Relaxed point defects in SrSn2O3 (Pcca)

Each is one defect in a periodic cell, named by the atoms that it adds and removes. Nearby atoms may have rearranged, and its site needn't be the most stable one. Unless it was free, the lattice is the bulk crystal's, which may come from another functional.

One O vacancy (O23Sn16Sr8, charge +2), relaxed in r2SCAN+rVV10:
47
Lattice="5.6861 9.6403 0 5.6861 -9.6403 0 5.6861 0 -9.831" pbc="T T T"
O 10.94 7.75 -9.454
O 10.907 -1.653 -9.441
O 9.001 1.364 -9.39
O 14.561 1.215 -9.276
Sn 10.599 -7.118 -9.111
Sn 10.476 2.758 -9.007
Sn 9.337 -2.905 -8.788
Sn 9.326 6.63 -8.76
Sr 6.975 -0.284 -8.604
Sr 12.718 -0.363 -8.323
O 11.388 1.642 -7.552
O 5.733 1.6 -7.472
O 8.598 -1.583 -7.311
O 14.403 -1.705 -7.208
Sr 9.848 0.227 -6.186
Sr 4.214 0.178 -6.093
Sn 6.422 2.977 -5.955
Sn 12.156 2.97 -5.982
Sn 7.823 -2.642 -5.663
O 11.867 -1.334 -5.551
Sn 7.869 6.969 -5.531
O 8.088 -7.855 -5.408
O 6.139 -1.356 -5.45
O 8.116 1.873 -5.375
O 10.941 1.877 -4.59
O 5.277 1.846 -4.527
O 9.006 -1.322 -4.366
Sn 10.672 -2.637 -4.213
O 3.314 -1.327 -4.217
Sn 5.032 -2.612 -4.08
Sn 9.258 -6.691 -3.987
Sn 9.287 3.002 -3.971
Sr 7.08 0.242 -3.769
Sr 12.63 0.246 -3.733
O 11.486 -1.637 -2.536
O 5.859 -1.486 -2.465
O 2.881 1.609 -2.465
O 8.602 1.668 -2.354
Sr 3.934 -0.39 -1.419
Sr 9.804 -0.333 -1.27
Sn 6.435 6.634 -1.036
Sn 6.422 -2.874 -0.943
Sn 2.044 2.617 -0.848
Sn 7.99 2.692 -0.68
O 6.076 -8.34 -0.574
O 2.384 -1.894 -0.382
O 8.092 -1.844 -0.245

One Sr vacancy (O24Sn16Sr7, charge -2), relaxed in r2SCAN+rVV10:
47
Lattice="5.6861 9.6403 0 5.6861 -9.6403 0 5.6861 0 -9.831" pbc="T T T"
O 10.833 7.684 -9.452
O 9.069 1.947 -9.448
O 10.854 -1.538 -9.217
O 14.737 1.535 -9.215
Sn 10.809 2.93 -9.052
Sn 14.778 -2.934 -9.047
Sn 10.77 -6.841 -8.877
Sn 9.133 -2.797 -8.875
Sr 12.791 0.001 -8.593
O 14.236 -1.622 -7.45
O 11.358 1.633 -7.449
O 8.425 -1.654 -7.322
O 5.795 1.663 -7.322
Sr 4.458 -0.063 -6.309
Sr 9.758 0.079 -6.314
Sn 12.171 2.765 -5.875
Sn 7.73 6.887 -5.878
Sn 7.725 -2.772 -5.736
Sn 6.491 2.78 -5.734
O 8.167 -8.108 -5.507
O 11.738 -1.516 -5.512
O 6.071 -1.597 -5.223
O 8.147 1.608 -5.219
O 11.009 1.565 -4.539
O 8.893 8.085 -4.54
O 8.918 -1.506 -4.448
O 5.299 1.517 -4.444
Sn 9.308 -6.93 -4.093
Sn 10.596 -2.701 -4.103
Sn 4.827 -2.725 -3.923
Sn 9.391 2.734 -3.917
Sr 12.794 0.006 -3.787
Sr 7.107 0.004 -3.504
O 11.391 -1.563 -2.515
O 2.827 1.566 -2.509
O 5.484 -1.468 -2.354
O 8.737 1.467 -2.352
Sn 7.792 -6.73 -0.989
Sr 4.023 0.028 -0.987
Sr 10.194 -0.033 -0.987
Sn 6.424 6.73 -0.997
Sn 6.246 -2.718 -0.828
Sn 7.973 2.715 -0.825
O 6.13 -7.881 -0.561
O 2.401 -1.764 -0.562
O 8.001 -1.582 -0.52
O 6.217 1.58 -0.525

One Sr vacancy (O24Sn16Sr7, charge -1, atomic moments summing to 0.8 μB), relaxed in r2SCAN+rVV10:
47
Lattice="5.6861 9.6403 0 5.6861 -9.6403 0 5.6861 0 -9.831" pbc="T T T"
O 9.04 1.951 -9.461
O 10.863 7.687 -9.462
O 10.889 -1.543 -9.225
O 14.7 1.548 -9.226
Sn 14.806 -2.928 -9.032
Sn 10.783 2.93 -9.036
Sn 10.664 -6.857 -8.89
Sn 9.239 -2.779 -8.889
Sr 12.795 0.002 -8.563
O 14.261 -1.618 -7.446
O 11.33 1.625 -7.448
O 8.501 -1.759 -7.315
O 5.716 1.763 -7.316
Sr 4.458 -0.06 -6.286
Sr 9.757 0.066 -6.289
Sn 12.148 2.759 -5.873
Sn 7.754 6.889 -5.872
Sn 7.744 -2.827 -5.695
Sn 6.472 2.835 -5.697
O 8.159 -8.101 -5.514
O 11.746 -1.529 -5.514
O 6.096 -1.618 -5.245
O 8.119 1.625 -5.247
O 10.988 1.55 -4.54
O 8.914 8.096 -4.536
O 8.934 -1.534 -4.434
O 5.285 1.54 -4.435
Sn 9.278 -6.917 -4.092
Sn 10.628 -2.715 -4.094
Sn 4.838 -2.728 -3.928
Sn 9.379 2.731 -3.929
Sr 12.794 0.004 -3.811
Sr 7.109 0.003 -3.548
O 11.447 -1.589 -2.49
O 2.774 1.592 -2.491
O 5.513 -1.459 -2.364
O 8.705 1.462 -2.365
Sn 7.761 -6.717 -0.97
Sr 10.152 -0.062 -1.026
Sr 4.064 0.064 -1.027
Sn 6.459 6.719 -0.97
Sn 6.3 -2.707 -0.868
Sn 7.916 2.709 -0.87
O 6.05 -7.82 -0.537
O 2.479 -1.815 -0.535
O 8.027 -1.571 -0.516
O 6.191 1.572 -0.519

One interstitial O atom (O25Sn16Sr8, charge -2), relaxed in r2SCAN+rVV10:
49
Lattice="5.6861 9.6403 0 5.6861 -9.6403 0 5.6861 0 -9.831" pbc="T T T"
O 14.578 1.655 -9.469
O 10.978 -1.429 -9.363
O 9.127 1.552 -9.404
O 11 8.225 -9.321
Sn 9.251 -2.595 -9.092
Sn 10.673 2.829 -8.913
Sn 9.356 6.95 -8.931
Sn 10.637 -6.69 -8.829
Sr 12.875 0.108 -8.653
Sr 7.159 0.304 -8.576
O 7.226 3.218 -8.223
O 8.471 -1.507 -7.456
O 14.201 -1.553 -7.351
O 5.432 1.563 -7.257
O 11.456 1.605 -7.348
Sn 6.715 2.967 -6.263
Sr 10.049 -0.071 -6.23
Sr 4.279 -0.06 -5.991
Sn 7.795 -2.818 -5.941
Sn 7.786 6.795 -5.838
Sn 12.19 2.738 -5.722
O 8.171 1.478 -5.608
O 6.096 -1.723 -5.399
O 11.809 -1.658 -5.369
O 8.124 -8.137 -5.345
O 8.955 -1.661 -4.551
O 10.961 1.483 -4.447
O 8.928 7.872 -4.385
Sn 9.256 2.702 -4.185
Sn 4.981 -2.889 -3.969
Sn 10.615 -2.815 -4.002
Sn 9.399 -7.034 -3.889
O 4.966 0.992 -3.855
Sr 7.125 -0.045 -3.784
Sr 12.848 -0.033 -3.623
O 8.513 1.575 -2.576
O 11.293 -1.543 -2.457
O 5.778 -1.679 -2.443
O 2.635 1.666 -2.356
Sr 4.359 0.169 -1.428
Sr 10.018 0.173 -1.211
Sn 7.819 2.852 -0.991
Sn 6.474 -2.744 -0.786
Sn 6.439 7.005 -0.85
O 2.408 -1.367 -0.594
Sn 2.13 2.98 -0.637
O 8.177 -1.532 -0.48
O 6.145 1.697 -0.501
O 6.054 -7.847 -0.438

One interstitial O atom (O25Sn16Sr8, charge -1, atomic moments summing to 0.7 μB), loosely relaxed in r2SCAN+rVV10:
49
Lattice="5.6861 9.6403 0 5.6861 -9.6403 0 5.6861 0 -9.831" pbc="T T T"
O 10.994 -1.57 -9.465
O 14.541 1.552 -9.433
O 11 8.113 -9.377
O 9.061 1.434 -9.287
Sn 9.279 -2.713 -9.095
Sn 10.663 2.747 -8.908
Sn 9.357 6.884 -8.897
Sn 10.476 -6.784 -8.825
Sr 12.807 -0.016 -8.66
Sr 7.073 0.034 -8.554
O 7.315 3.501 -8.341
O 8.567 -1.574 -7.454
O 14.255 -1.532 -7.348
O 5.572 1.594 -7.285
O 11.499 1.599 -7.347
Sn 6.804 3.075 -6.377
Sr 10.018 0.003 -6.211
Sr 4.244 0.063 -5.995
Sn 7.813 -2.788 -5.898
Sn 7.803 6.867 -5.812
Sn 12.177 2.808 -5.736
O 8.193 1.619 -5.606
O 6.112 -1.605 -5.494
O 11.833 -1.543 -5.4
O 8.144 -7.987 -5.26
O 8.956 -1.581 -4.535
O 10.965 1.562 -4.434
O 8.944 7.986 -4.386
Sn 4.996 -2.813 -4.073
Sn 10.637 -2.751 -4.067
Sn 9.27 2.774 -4.114
Sn 9.419 -6.936 -3.8
Sr 7.096 0.04 -3.836
O 4.901 1.039 -3.797
Sr 12.839 0.049 -3.619
O 8.511 1.571 -2.552
O 5.819 -1.659 -2.512
O 11.337 -1.532 -2.492
O 2.618 1.775 -2.235
Sr 4.33 0.088 -1.43
Sr 9.961 0.067 -1.226
Sn 7.764 2.783 -0.963
Sn 6.512 -2.816 -0.917
Sn 6.446 6.923 -0.936
O 2.414 -1.469 -0.578
O 8.18 -1.622 -0.476
O 6.098 1.6 -0.495
O 6.016 -7.927 -0.353
Sn 2.082 2.795 -0.444

One interstitial Sr atom (O24Sn16Sr9, charge +2), loosely relaxed in r2SCAN+rVV10:
49
Lattice="5.6861 9.6403 0 5.6861 -9.6403 0 5.6861 0 -9.831" pbc="T T T"
O 14.633 1.6 -9.386
O 10.95 -1.58 -9.345
O 10.946 7.993 -9.34
O 8.936 1.835 -9.181
Sn 10.899 2.781 -9.158
Sn 10.599 -6.854 -8.901
Sn 9.27 -2.801 -8.935
Sn 9.282 6.843 -8.924
Sr 12.814 -0.04 -8.653
Sr 7.049 -0.05 -8.575
O 11.387 1.616 -7.463
O 8.524 -1.583 -7.376
O 14.21 -1.591 -7.376
Sr 8.529 3.671 -7.372
O 5.666 1.617 -7.295
Sr 10.001 -0.049 -6.181
Sr 4.237 -0.036 -6.107
Sn 12.14 2.787 -5.857
Sn 7.778 -2.795 -5.814
Sn 7.768 6.838 -5.83
O 8.121 1.837 -5.576
Sn 6.156 2.78 -5.6
O 8.107 -8.039 -5.369
O 6.097 -1.576 -5.407
O 11.792 -1.643 -5.415
O 8.953 -1.573 -4.455
O 10.97 1.579 -4.506
O 8.906 7.982 -4.453
O 5.2 1.507 -4.3
Sn 4.951 -2.808 -4.037
Sn 10.59 -2.824 -4.023
Sn 9.356 2.81 -4.028
Sn 9.184 -6.864 -3.932
Sr 7.124 -0.041 -3.697
Sr 12.771 -0.045 -3.696
O 5.678 -1.588 -2.462
O 11.368 -1.625 -2.463
O 8.606 1.553 -2.545
O 2.767 1.554 -2.382
Sr 4.238 -0.042 -1.219
Sr 9.965 -0.047 -1.224
Sn 7.872 2.772 -0.994
Sn 7.702 -6.831 -0.897
Sn 6.409 -2.809 -0.889
Sn 6.461 6.815 -0.904
O 6.168 1.504 -0.625
O 8.141 -1.662 -0.473
O 2.411 -1.576 -0.465
O 6.086 -8.061 -0.419

One interstitial Sr atom (O24Sn16Sr9, charge +1, atomic moments summing to 0.4 μB), loosely relaxed in r2SCAN+rVV10:
49
Lattice="5.6861 9.6403 0 5.6861 -9.6403 0 5.6861 0 -9.831" pbc="T T T"
O 14.636 1.542 -9.383
O 10.955 -1.572 -9.348
O 10.957 8.009 -9.343
O 8.959 1.8 -9.174
Sn 10.918 2.779 -9.137
Sn 10.598 -6.842 -8.936
Sn 9.277 -2.781 -8.93
Sn 9.297 6.834 -8.944
Sr 7.052 -0.018 -8.574
Sr 12.828 -0.047 -8.635
O 8.524 -1.559 -7.376
O 14.213 -1.628 -7.377
O 11.435 1.603 -7.446
Sr 8.521 3.668 -7.38
O 5.62 1.607 -7.31
Sr 9.998 -0.017 -6.184
Sr 4.224 -0.043 -6.122
Sn 7.773 -2.779 -5.821
Sn 12.141 2.796 -5.821
Sn 7.755 6.838 -5.81
O 8.094 1.803 -5.584
Sn 6.135 2.782 -5.618
O 8.103 -8.095 -5.373
O 6.095 -1.568 -5.407
O 11.781 -1.626 -5.413
O 8.944 -1.553 -4.46
O 10.951 1.574 -4.486
O 8.905 7.983 -4.442
O 5.187 1.467 -4.321
Sn 9.328 2.822 -4.053
Sn 9.175 -6.873 -3.961
Sn 4.952 -2.805 -4.039
Sn 10.579 -2.811 -4.029
Sr 7.114 -0.02 -3.701
Sr 12.772 -0.033 -3.688
O 5.682 -1.589 -2.461
O 11.369 -1.627 -2.462
O 8.595 1.564 -2.544
O 2.775 1.565 -2.38
Sr 4.25 -0.021 -1.219
Sr 9.965 -0.036 -1.234
Sn 7.878 2.766 -0.962
Sn 7.725 -6.817 -0.871
Sn 6.412 -2.809 -0.884
Sn 6.473 6.827 -0.898
O 6.181 1.464 -0.601
O 8.146 -1.662 -0.481
O 2.42 -1.556 -0.46
O 6.102 -8.066 -0.44

One interstitial Sn atom (O24Sn17Sr8, charge +2), loosely relaxed in r2SCAN+rVV10:
49
Lattice="5.6861 9.6403 0 5.6861 -9.6403 0 5.6861 0 -9.831" pbc="T T T"
O 14.596 1.591 -9.407
O 10.99 8.048 -9.406
O 10.981 -1.547 -9.324
O 8.917 1.545 -9.327
Sn 10.562 -6.96 -8.964
Sn 9.338 6.961 -8.963
Sn 9.299 -2.795 -8.889
Sn 10.6 2.791 -8.892
Sn 12.799 -4.837 -8.726
Sr 7.092 -0.079 -8.555
Sr 12.809 0.08 -8.554
O 14.273 -1.554 -7.392
O 5.627 1.553 -7.393
O 8.535 -1.631 -7.333
O 11.361 1.628 -7.334
Sr 4.265 -0.001 -6.058
Sr 9.95 -0.004 -6.124
Sn 6.443 2.753 -5.833
Sn 7.773 6.881 -5.836
Sn 7.797 -2.831 -5.744
Sn 12.1 2.823 -5.743
O 8.13 -8.003 -5.364
O 6.084 -1.642 -5.362
O 11.814 -1.555 -5.425
O 8.088 1.548 -5.425
O 8.961 -1.596 -4.393
O 5.278 1.633 -4.417
O 10.939 1.585 -4.391
O 8.934 8.003 -4.419
Sn 9.293 -6.776 -4.033
Sn 4.918 -2.869 -4.034
Sn 10.658 -2.794 -4.048
Sn 9.243 2.788 -4.049
Sr 7.105 -0.029 -3.706
Sr 12.796 0.024 -3.705
O 11.428 -1.602 -2.481
O 8.473 1.594 -2.482
O 5.697 -1.674 -2.415
O 2.83 1.668 -2.415
Sr 9.952 -0.001 -1.342
Sr 4.263 -0.002 -1.217
Sn 7.707 2.809 -0.946
Sn 6.507 6.826 -0.943
Sn 6.454 -2.658 -0.814
Sn 2.071 2.658 -0.817
O 6.075 -8.103 -0.489
O 8.139 -1.539 -0.488
O 2.474 -1.611 -0.441
O 6.054 1.606 -0.442

One interstitial Sn atom (O24Sn17Sr8, charge +1, atomic moments summing to 0.5 μB), relaxed in r2SCAN+rVV10:
49
Lattice="5.6861 9.6403 0 5.6861 -9.6403 0 5.6861 0 -9.831" pbc="T T T"
O 14.614 1.595 -9.394
O 10.972 8.04 -9.394
O 10.964 -1.551 -9.347
O 8.936 1.543 -9.346
Sn 10.599 -6.933 -8.962
Sn 9.3 6.932 -8.962
Sn 9.307 -2.798 -8.925
Sn 10.591 2.794 -8.926
Sr 7.11 -0.053 -8.609
Sr 12.787 0.048 -8.611
Sn 12.81 -4.823 -8.058
O 8.53 -1.616 -7.362
O 14.254 -1.528 -7.389
O 5.648 1.528 -7.388
O 11.368 1.612 -7.363
Sr 9.95 -0.003 -6.156
Sr 4.263 0 -6.076
Sn 6.451 2.718 -5.851
Sn 7.765 6.921 -5.854
Sn 7.784 -2.811 -5.785
Sn 12.114 2.806 -5.785
O 8.127 -8.022 -5.379
O 6.085 -1.62 -5.38
O 11.8 -1.558 -5.422
O 8.101 1.554 -5.42
O 8.959 -1.595 -4.423
O 5.299 1.633 -4.437
O 10.941 1.587 -4.423
O 8.913 8.006 -4.439
Sn 9.285 -6.807 -4.02
Sn 4.926 -2.838 -4.022
Sn 10.643 -2.794 -4.049
Sn 9.259 2.788 -4.047
Sr 7.112 -0.034 -3.693
Sr 12.788 0.029 -3.693
O 5.673 -1.616 -2.454
O 11.395 -1.595 -2.483
O 2.855 1.611 -2.452
O 8.505 1.588 -2.482
Sr 9.95 -0.003 -1.291
Sr 4.264 -0.004 -1.222
Sn 7.789 -6.888 -0.854
Sn 6.423 -2.761 -0.857
Sn 7.739 2.806 -0.935
Sn 6.474 6.827 -0.934
O 6.09 -8.072 -0.494
O 2.446 -1.613 -0.48
O 8.123 -1.575 -0.495
O 6.079 1.606 -0.479

Sr in place of one O atom (O23Sn16Sr9, charge +2), loosely relaxed in r2SCAN+rVV10:
48
Lattice="5.6861 9.6403 0 5.6861 -9.6403 0 5.6861 0 -9.831" pbc="T T T"
O 10.899 -1.568 -9.428
O 10.93 7.673 -9.425
Sn 10.179 -6.983 -9.145
O 8.755 1.77 -9.102
Sn 10.741 2.736 -9.079
Sn 9.225 -2.774 -9.014
Sn 9.195 6.678 -8.888
Sr 6.841 -0.176 -8.754
Sr 12.852 -0.071 -8.69
O 15.245 0.812 -8.594
O 8.433 -1.522 -7.497
O 11.404 1.554 -7.478
O 14.183 -1.684 -7.362
Sr 8.062 3.538 -7.296
Sr 9.985 -0.088 -6.265
Sr 4.153 0.101 -6.191
Sn 7.67 -2.761 -5.958
Sn 12.091 2.74 -5.864
Sn 7.748 6.842 -5.788
O 6.036 -1.472 -5.562
O 11.734 -1.672 -5.439
O 8.047 -8.066 -5.336
O 8.092 2.113 -5.291
O 8.872 -1.592 -4.585
O 10.968 1.448 -4.549
O 8.884 8.062 -4.48
Sn 6.37 3.298 -4.404
Sn 4.937 -2.73 -4.152
O 5.144 1.558 -4.215
Sn 10.482 -2.854 -4.112
Sn 9.083 -6.884 -3.922
Sr 7.106 -0.001 -3.841
Sn 9.558 2.73 -3.791
Sr 12.713 -0.096 -3.654
O 5.7 -1.568 -2.551
O 11.275 -1.73 -2.506
O 8.624 1.363 -2.459
O 2.667 1.559 -2.349
Sn 7.532 2.888 -1.429
Sr 4.225 -0.041 -1.317
Sr 9.864 -0.254 -1.166
Sn 6.328 -2.846 -0.967
Sn 6.459 6.665 -1.036
Sn 7.569 -6.847 -0.864
O 2.324 -1.588 -0.564
O 6.084 1.52 -0.6
O 5.92 -8.076 -0.545
O 8.075 -1.803 -0.447

Sr in place of one O atom (O23Sn16Sr9, charge +4), loosely relaxed in r2SCAN+rVV10:
48
Lattice="5.6861 9.6403 0 5.6861 -9.6403 0 5.6861 0 -9.831" pbc="T T T"
Sn 10.629 -6.934 -9.381
O 10.972 -1.814 -9.428
O 10.992 7.768 -9.448
O 8.946 1.391 -9.327
O 14.757 1.348 -9.171
Sn 10.641 2.636 -8.982
Sn 9.309 -2.854 -8.882
Sr 7.06 -0.267 -8.754
Sn 9.319 6.626 -8.85
Sr 12.72 -0.276 -8.538
O 8.591 -1.535 -7.385
O 11.43 1.554 -7.353
O 14.321 -1.693 -7.316
Sr 9.003 -5.562 -6.817
Sr 4.179 0.06 -6.136
Sr 9.886 0.129 -6.112
Sn 7.751 -2.592 -5.779
Sn 11.966 2.839 -5.793
Sn 6.624 3.013 -5.738
Sn 7.814 6.878 -5.722
O 8.245 -7.669 -5.489
O 11.815 -1.497 -5.479
O 6.121 -1.363 -5.488
O 8.205 1.903 -5.219
O 5.366 1.809 -4.593
O 8.923 -1.468 -4.412
O 11.003 1.664 -4.383
O 8.973 8.184 -4.428
Sn 10.606 -2.746 -4.198
Sn 4.976 -2.717 -4.132
Sn 9.36 -6.774 -3.834
Sr 12.753 0.019 -3.657
Sn 9.431 2.905 -3.707
Sr 7.083 0.125 -3.649
O 11.413 -1.733 -2.55
O 5.794 -1.654 -2.52
O 2.963 1.514 -2.463
O 8.609 1.55 -2.309
Sr 9.842 -0.343 -1.241
Sr 4.277 -0.213 -1.237
Sn 6.469 -2.985 -0.995
Sn 6.458 6.606 -1.027
Sn 2.212 2.672 -0.836
Sn 7.804 2.595 -0.699
O 6.114 -8.216 -0.581
O 2.443 -1.825 -0.463
O 6.157 1.387 -0.474
O 8.112 -1.86 -0.393

Sr in place of one O atom (O23Sn16Sr9, charge +3, atomic moments summing to 0.6 μB), loosely relaxed in r2SCAN+rVV10:
48
Lattice="5.6861 9.6403 0 5.6861 -9.6403 0 5.6861 0 -9.831" pbc="T T T"
O 10.916 7.636 -9.462
O 10.892 -1.617 -9.434
Sn 10.25 -7.034 -9.113
O 8.779 1.748 -9.105
Sn 10.746 2.723 -9.059
Sn 9.223 -2.84 -9.03
Sn 9.184 6.653 -8.912
Sr 6.822 -0.258 -8.74
Sr 12.845 -0.13 -8.701
O 15.221 0.799 -8.622
O 8.443 -1.581 -7.511
O 11.42 1.515 -7.493
O 14.182 -1.72 -7.37
Sr 8.104 3.564 -7.31
Sr 10.043 -0.176 -6.324
Sr 4.119 0.099 -6.204
Sn 7.652 -2.763 -5.944
Sn 12.047 2.718 -5.877
Sn 7.753 6.815 -5.791
O 6.038 -1.422 -5.583
O 11.739 -1.713 -5.441
O 8.013 -8.07 -5.337
O 8.032 2.396 -5.18
O 8.862 -1.556 -4.593
O 10.893 1.417 -4.576
O 8.872 8.06 -4.505
O 5.18 1.755 -4.337
Sn 4.941 -2.705 -4.165
Sn 6.431 3.428 -4.179
Sn 10.447 -2.85 -4.121
Sn 9.028 -6.838 -3.955
Sr 7.094 0.056 -3.87
Sr 12.706 -0.101 -3.658
Sn 9.636 2.786 -3.712
O 5.692 -1.508 -2.577
O 11.273 -1.755 -2.526
O 8.588 1.412 -2.426
O 2.691 1.555 -2.366
Sr 4.202 -0.056 -1.265
Sn 7.599 2.865 -1.277
Sr 9.851 -0.285 -1.2
Sn 6.45 6.627 -1.065
Sn 6.324 -2.847 -1.025
Sn 7.602 -6.862 -0.869
O 2.314 -1.64 -0.569
O 6.111 1.528 -0.59
O 5.945 -8.1 -0.516
O 8.073 -1.826 -0.47

Sr in place of one O atom (O23Sn16Sr9, charge +1, atomic moments summing to 0.4 μB), loosely relaxed in r2SCAN+rVV10:
48
Lattice="5.6861 9.6403 0 5.6861 -9.6403 0 5.6861 0 -9.831" pbc="T T T"
O 10.906 -1.582 -9.417
O 10.923 7.649 -9.436
Sn 10.363 -7.049 -9.109
O 8.77 1.716 -9.121
Sn 10.733 2.724 -9.057
Sn 9.23 -2.783 -8.99
Sn 9.177 6.675 -8.899
Sr 6.807 -0.193 -8.735
Sr 12.875 -0.05 -8.704
O 15.286 0.757 -8.616
O 8.441 -1.514 -7.484
O 11.426 1.541 -7.462
O 14.177 -1.689 -7.366
Sr 7.9 3.451 -7.335
Sr 9.982 -0.063 -6.252
Sr 4.164 0.134 -6.215
Sn 7.674 -2.733 -5.934
Sn 12.078 2.747 -5.848
Sn 7.75 6.844 -5.785
O 6.042 -1.441 -5.56
O 11.733 -1.659 -5.437
O 8.043 -8.059 -5.343
O 8.11 2.106 -5.285
O 8.868 -1.558 -4.566
O 10.956 1.46 -4.529
O 8.883 8.088 -4.485
Sn 6.362 3.334 -4.426
Sn 4.933 -2.699 -4.157
O 5.129 1.55 -4.242
Sn 10.481 -2.838 -4.111
Sn 9.11 -6.875 -3.947
Sr 7.089 0.064 -3.827
Sn 9.528 2.757 -3.77
Sr 12.712 -0.071 -3.65
O 11.284 -1.719 -2.51
O 5.692 -1.545 -2.549
O 8.6 1.404 -2.42
O 2.71 1.557 -2.379
Sn 7.463 2.941 -1.393
Sr 4.21 -0.038 -1.284
Sr 9.86 -0.235 -1.181
Sn 6.327 -2.834 -0.976
Sn 6.46 6.657 -1.045
Sn 7.584 -6.897 -0.879
O 5.998 -8.208 -0.644
O 6.04 1.485 -0.588
O 8.069 -1.794 -0.463
O 2.331 -1.615 -0.544

Sn in place of one O atom (O23Sn17Sr8, charge +2), loosely relaxed in r2SCAN+rVV10:
48
Lattice="5.6861 9.6403 0 5.6861 -9.6403 0 5.6861 0 -9.831" pbc="T T T"
O 11.006 -1.586 -9.299
O 8.921 1.549 -9.32
O 14.605 1.483 -9.258
O 11.008 8.036 -9.242
Sn 9.342 -2.733 -8.967
Sn 10.575 2.753 -8.825
Sn 9.35 6.791 -8.838
Sn 10.64 -7.103 -8.719
Sr 7.168 -0.061 -8.5
Sr 12.809 -0.047 -8.447
O 8.609 -1.743 -7.353
O 14.241 -1.678 -7.282
O 11.323 1.523 -7.283
Sr 4.284 -0.111 -6.061
Sr 9.996 -0.12 -6.035
Sn 7.794 -2.925 -5.749
Sn 12.112 2.695 -5.718
Sn 6.518 2.853 -5.651
Sn 7.818 6.751 -5.713
O 8.117 -8.179 -5.385
O 6.153 -1.646 -5.399
O 8.128 1.538 -5.393
O 11.815 -1.705 -5.32
O 5.313 1.554 -4.489
O 8.95 -1.72 -4.386
O 9.01 7.991 -4.372
O 10.96 1.471 -4.322
Sn 9.252 -6.916 -4.051
Sn 4.997 -2.861 -3.978
Sn 9.324 2.707 -3.95
Sn 10.644 -2.903 -3.948
Sr 7.157 -0.079 -3.694
Sr 12.823 -0.11 -3.628
O 11.387 -1.686 -2.375
O 5.759 -1.632 -2.402
O 2.849 1.548 -2.442
O 8.505 1.532 -2.383
Sr 9.981 -0.074 -1.169
Sr 4.312 0.019 -1.205
Sn 7.749 -6.929 -0.862
Sn 4.382 -4.944 -0.83
Sn 6.525 -2.736 -0.818
Sn 7.77 2.653 -0.779
Sn 6.458 6.812 -0.794
O 2.455 -1.565 -0.385
O 8.174 -1.617 -0.381
O 6.091 1.558 -0.375
O 6.12 -8.173 -0.324

Sn in place of one O atom (O23Sn17Sr8, charge +4), loosely relaxed in r2SCAN+rVV10:
48
Lattice="5.6861 9.6403 0 5.6861 -9.6403 0 5.6861 0 -9.831" pbc="T T T"
O 8.853 1.846 -9.45
O 14.601 1.796 -9.326
O 10.975 -1.471 -9.194
O 10.92 8.238 -9.025
Sn 10.539 -6.712 -8.94
Sn 9.276 -2.73 -8.922
Sn 9.297 6.856 -8.853
Sn 10.58 2.909 -8.765
Sr 7.241 0.076 -8.519
Sr 12.886 0.166 -8.408
O 14.049 -1.787 -7.257
O 8.479 -1.688 -7.292
O 11.204 1.529 -7.261
Sr 4.303 -0.401 -6.124
Sr 10.104 -0.319 -6.006
Sn 7.838 -3.05 -5.769
Sn 12.106 2.544 -5.663
Sn 6.643 2.772 -5.701
Sn 7.717 6.547 -5.735
O 13.798 1.223 -5.498
O 8.231 1.508 -5.364
O 6.094 -1.94 -5.212
O 11.793 -1.952 -5.137
O 5.369 1.443 -4.728
O 8.931 -1.851 -4.361
O 8.998 7.719 -4.38
Sn 9.259 -7.045 -4.284
O 11.009 1.285 -4.249
Sn 9.425 2.569 -3.908
Sn 4.987 -2.862 -3.76
Sn 10.567 -3.02 -3.712
Sr 7.211 -0.158 -3.714
Sr 12.871 -0.308 -3.57
O 2.843 1.548 -2.54
O 8.448 1.517 -2.397
O 5.681 -1.528 -2.325
O 11.31 -1.687 -2.224
Sn 5.271 -5.04 -1.735
Sn 7.688 -6.907 -1.072
Sr 9.971 0.041 -1.109
Sr 4.342 0.166 -1.106
Sn 7.668 2.868 -0.949
Sn 6.46 -2.548 -0.684
Sn 6.411 6.912 -0.587
O 2.437 -1.441 -0.369
O 6.073 -7.991 -0.268
O 8.127 -1.483 -0.347
O 6.082 1.717 -0.304

Sn in place of one O atom (O23Sn17Sr8, charge -2), loosely relaxed in r2SCAN+rVV10:
48
Lattice="5.6861 9.6403 0 5.6861 -9.6403 0 5.6861 0 -9.831" pbc="T T T"
O 14.72 1.679 -9.384
O 10.974 -1.601 -9.313
O 10.903 8.012 -9.334
O 8.809 1.436 -9.204
Sn 14.849 -2.738 -9.019
Sn 10.741 -6.847 -8.906
Sn 9.346 -2.878 -8.827
Sr 12.807 0.258 -8.841
Sr 7.056 -0.121 -8.52
Sn 10.162 2.954 -8.437
O 14.071 -1.497 -7.484
O 11.442 1.528 -7.36
O 8.542 -1.665 -7.294
O 5.712 1.495 -7.344
Sr 4.239 -0.038 -6.158
Sr 9.978 -0.038 -6.162
Sn 7.714 6.83 -5.942
Sn 6.457 2.705 -5.796
Sn 12.3 2.724 -5.823
Sn 7.781 -2.795 -5.683
O 8.188 -8.178 -5.384
O 11.717 -1.695 -5.391
O 6.102 -1.582 -5.354
O 8.131 1.478 -5.411
O 5.294 1.464 -4.504
O 11.049 1.55 -4.511
O 8.892 7.956 -4.522
O 8.947 -1.578 -4.343
Sn 9.384 2.783 -4.214
Sn 10.593 -2.855 -3.966
Sn 4.908 -2.816 -4.042
Sn 9.433 -6.92 -3.801
Sr 12.778 -0.073 -3.774
Sr 7.101 0.081 -3.543
O 8.81 1.634 -2.574
O 11.416 -1.668 -2.422
O 5.581 -1.602 -2.45
O 2.719 1.401 -2.42
Sr 10.014 0.018 -1.249
Sn 5.697 2.731 -1.203
Sr 4.099 -0.119 -1.128
Sn 8.421 3.186 -1.108
Sn 6.416 -2.768 -0.897
Sn 2.106 2.669 -0.853
Sn 6.426 6.751 -0.819
O 8.082 -1.494 -0.605
O 6.111 -8.161 -0.422
O 2.437 -1.734 -0.349
